Relaxed surfaces of GeZn7Be24Te32 (P-43m)

Miller indices refer to the conventional cell with roughly a = 11.6 Å. A slab's termination, or an adsorbate's site, needn't be the most stable one. Unless it was free, the lattice is the bulk crystal's, which may come from another functional.

A (110) slab (48 Be, 2 Ge, 64 Te and 14 Zn atoms), relaxed in r2SCAN with the first 64 atoms held:
128
Lattice="11.5896 0 0 0 16.3902 0 0 0 28.6798" pbc="T T F"
Te 1.612 0 11.075
Te 7.298 0 11.226
Te 1.508 8.195 11.248
Te 7.299 8.195 11.228
Be 2.925 2.068 11.286
Be 8.665 2.068 11.287
Be 2.899 6.147 11.308
Be 8.691 6.148 11.306
Be 2.899 10.244 11.308
Be 8.691 10.242 11.306
Be 2.925 14.322 11.286
Be 8.665 14.322 11.287
Te 1.505 4.099 11.384
Te 7.285 4.11 11.377
Te 1.505 12.291 11.384
Te 7.285 12.28 11.377
Ge 0 0 13.355
Zn 5.795 0 13.355
Te 4.292 2.129 13.355
Te 9.978 2.279 13.355
Be 0 4.136 13.355
Be 5.793 4.1 13.355
Te 4.291 6.068 13.355
Te 10.082 6.088 13.355
Zn 0 8.195 13.355
Zn 5.795 8.195 13.355
Te 4.291 10.322 13.355
Te 10.082 10.302 13.355
Be 0 12.254 13.355
Be 5.793 12.29 13.355
Te 9.978 14.111 13.355
Te 4.292 14.261 13.355
Te 1.505 4.099 15.325
Te 7.285 4.11 15.333
Te 1.505 12.291 15.325
Te 7.285 12.28 15.333
Be 2.925 2.068 15.423
Be 8.665 2.068 15.423
Be 2.899 6.147 15.401
Be 8.691 6.148 15.403
Be 2.899 10.244 15.401
Be 8.691 10.242 15.403
Be 2.925 14.322 15.423
Be 8.665 14.322 15.423
Te 7.298 0 15.484
Te 1.508 8.195 15.462
Te 7.299 8.195 15.482
Te 1.612 0 15.634
Te 4.305 6.217 17.44
Be 0 8.195 17.413
Be 5.796 8.195 17.45
Te 4.305 10.173 17.44
Be 0 0 17.491
Be 5.796 0 17.454
Te 4.305 1.978 17.465
Te 10.084 1.97 17.454
Zn 0 4.098 17.452
Zn 5.795 4.098 17.452
Te 10.084 6.225 17.45
Te 10.084 10.166 17.45
Zn 0 12.293 17.452
Zn 5.795 12.293 17.452
Te 4.305 14.412 17.465
Te 10.084 14.42 17.454
Te 1.568 4.1 6.977
Te 7.384 4.105 6.966
Te 1.568 12.29 6.977
Te 7.384 12.285 6.966
Te 1.361 0 7.097
Te 7.153 0 7.154
Te 1.334 8.195 7.164
Te 7.146 8.195 7.162
Be 2.528 2.021 7.71
Be 8.324 2.026 7.722
Be 2.514 6.177 7.729
Be 8.325 6.177 7.73
Be 2.514 10.213 7.729
Be 8.325 10.213 7.73
Be 2.528 14.369 7.71
Be 8.324 14.364 7.722
Zn 5.884 4.117 9.13
Zn 5.884 12.273 9.13
Be 0.017 0 9.168
Be 5.807 0 9.221
Zn 0.083 4.1 9.151
Be 0.013 8.195 9.246
Be 5.801 8.195 9.23
Zn 0.083 12.29 9.151
Te 4.345 1.992 9.269
Te 10.125 1.976 9.29
Te 4.319 6.224 9.289
Te 10.123 6.22 9.3
Te 4.319 10.166 9.289
Te 10.123 10.171 9.3
Te 4.345 14.398 9.269
Te 10.125 14.414 9.29
Te 7.339 0 19.413
Te 1.479 8.195 19.393
Te 7.327 8.195 19.403
Te 1.529 0 19.457
Be 2.92 2.048 19.543
Be 8.715 2.061 19.54
Be 2.913 6.169 19.509
Be 8.741 6.187 19.516
Be 2.913 10.222 19.509
Be 8.741 10.204 19.516
Be 2.92 14.342 19.543
Be 8.715 14.329 19.54
Te 1.532 4.1 19.568
Te 7.337 4.124 19.588
Te 1.532 12.29 19.568
Te 7.337 12.266 19.588
Be 5.397 4.11 20.985
Be 11.21 4.128 21.001
Be 5.397 12.281 20.985
Be 11.21 12.262 21.001
Zn 5.407 0 21.079
Zn 11.182 0 21.127
Zn 5.396 8.195 21.07
Te 4.197 2.168 21.638
Te 9.977 2.194 21.643
Te 4.166 6.04 21.622
Te 10.073 6.139 21.564
Te 4.166 10.35 21.622
Te 10.073 10.251 21.564
Te 4.197 14.222 21.638
Te 9.977 14.196 21.643
Ge 0.284 8.195 21.854

A (110) slab (48 Be, 2 Ge, 64 Te and 14 Zn atoms), relaxed in r2SCAN with the first 64 atoms held:
128
Lattice="11.5896 0 0 0 16.3902 0 0 0 28.8708" pbc="T T F"
Ge 0 0 11.266
Zn 5.795 0 11.266
Te 4.292 2.129 11.266
Te 9.978 2.279 11.266
Be 0 4.136 11.266
Be 5.793 4.1 11.266
Te 4.291 6.068 11.266
Te 10.082 6.088 11.266
Zn 0 8.195 11.266
Zn 5.795 8.195 11.266
Te 4.291 10.322 11.266
Te 10.082 10.302 11.266
Be 0 12.254 11.266
Be 5.793 12.29 11.266
Te 9.978 14.111 11.266
Te 4.292 14.261 11.266
Te 1.505 4.099 13.237
Te 7.285 4.11 13.244
Te 1.505 12.291 13.237
Te 7.285 12.28 13.244
Be 2.925 2.068 13.335
Be 8.665 2.068 13.334
Be 2.899 6.147 13.313
Be 8.691 6.148 13.315
Be 2.899 10.244 13.313
Be 8.691 10.242 13.315
Be 2.925 14.322 13.335
Be 8.665 14.322 13.334
Te 7.298 0 13.395
Te 1.508 8.195 13.373
Te 7.299 8.195 13.393
Te 1.612 0 13.546
Be 0 8.195 15.325
Be 0 0 15.403
Be 5.796 0 15.366
Te 4.305 1.978 15.377
Te 10.084 1.97 15.366
Zn 0 4.098 15.364
Zn 5.795 4.098 15.364
Te 4.305 6.217 15.351
Te 10.084 6.225 15.362
Be 5.796 8.195 15.362
Te 4.305 10.173 15.351
Te 10.084 10.166 15.362
Zn 0 12.293 15.364
Zn 5.795 12.293 15.364
Te 4.305 14.412 15.377
Te 10.084 14.42 15.366
Te 1.612 8.195 17.182
Te 7.299 0 17.335
Te 7.298 8.195 17.333
Te 1.508 0 17.355
Be 2.899 2.049 17.415
Be 8.691 2.047 17.413
Be 2.925 6.127 17.393
Be 8.665 6.127 17.394
Be 2.925 10.263 17.393
Be 8.665 10.264 17.394
Be 2.899 14.342 17.415
Be 8.691 14.343 17.413
Te 1.505 4.096 17.491
Te 7.285 4.085 17.484
Te 1.505 12.295 17.491
Te 7.285 12.305 17.484
Te 4.22 1.952 7.046
Te 4.22 14.438 7.046
Te 9.953 1.95 7.071
Te 4.156 6.272 7.063
Te 9.973 6.261 7.083
Te 4.156 10.118 7.063
Te 9.973 10.129 7.083
Te 9.953 14.44 7.071
Zn 5.405 4.128 7.602
Zn 11.191 4.099 7.643
Zn 5.405 12.262 7.602
Zn 11.191 12.291 7.643
Be 5.408 0 7.701
Be 11.165 0 7.675
Be 5.378 8.195 7.714
Be 11.186 8.195 7.727
Te 1.601 0 8.911
Te 7.313 0 9.142
Be 2.945 2.062 9.148
Te 1.519 8.195 9.142
Te 7.303 8.195 9.135
Be 2.945 14.328 9.148
Be 8.674 2.075 9.157
Be 2.917 6.149 9.182
Be 8.707 6.153 9.184
Be 2.917 10.241 9.182
Be 8.707 10.238 9.184
Be 8.674 14.316 9.157
Te 1.537 4.096 9.306
Te 7.303 4.12 9.297
Te 1.537 12.294 9.306
Te 7.303 12.27 9.297
Te 4.319 2.123 19.432
Te 10.135 2.128 19.426
Te 4.324 6.081 19.415
Te 10.109 6.053 19.383
Te 4.324 10.309 19.415
Te 10.109 10.338 19.383
Te 4.319 14.267 19.432
Te 10.135 14.262 19.426
Be 0.046 4.101 19.505
Be 5.795 4.103 19.484
Be 0.046 12.289 19.505
Be 5.795 12.287 19.484
Zn 0.091 0 19.592
Zn 5.868 0 19.57
Zn 5.873 8.195 19.564
Ge 0.292 8.195 19.725
Be 2.516 2.092 21.007
Be 8.323 2.078 20.979
Be 8.317 6.131 20.973
Be 8.317 10.259 20.973
Be 2.516 14.298 21.007
Be 8.323 14.312 20.979
Be 2.692 6.179 21.188
Be 2.692 10.212 21.188
Te 7.15 4.104 21.542
Te 7.15 12.286 21.542
Te 1.377 4.146 21.571
Te 1.377 12.244 21.571
Te 7.374 0 21.728
Te 7.372 8.195 21.733
Te 1.576 0 21.761
Te 2.202 8.195 22.33
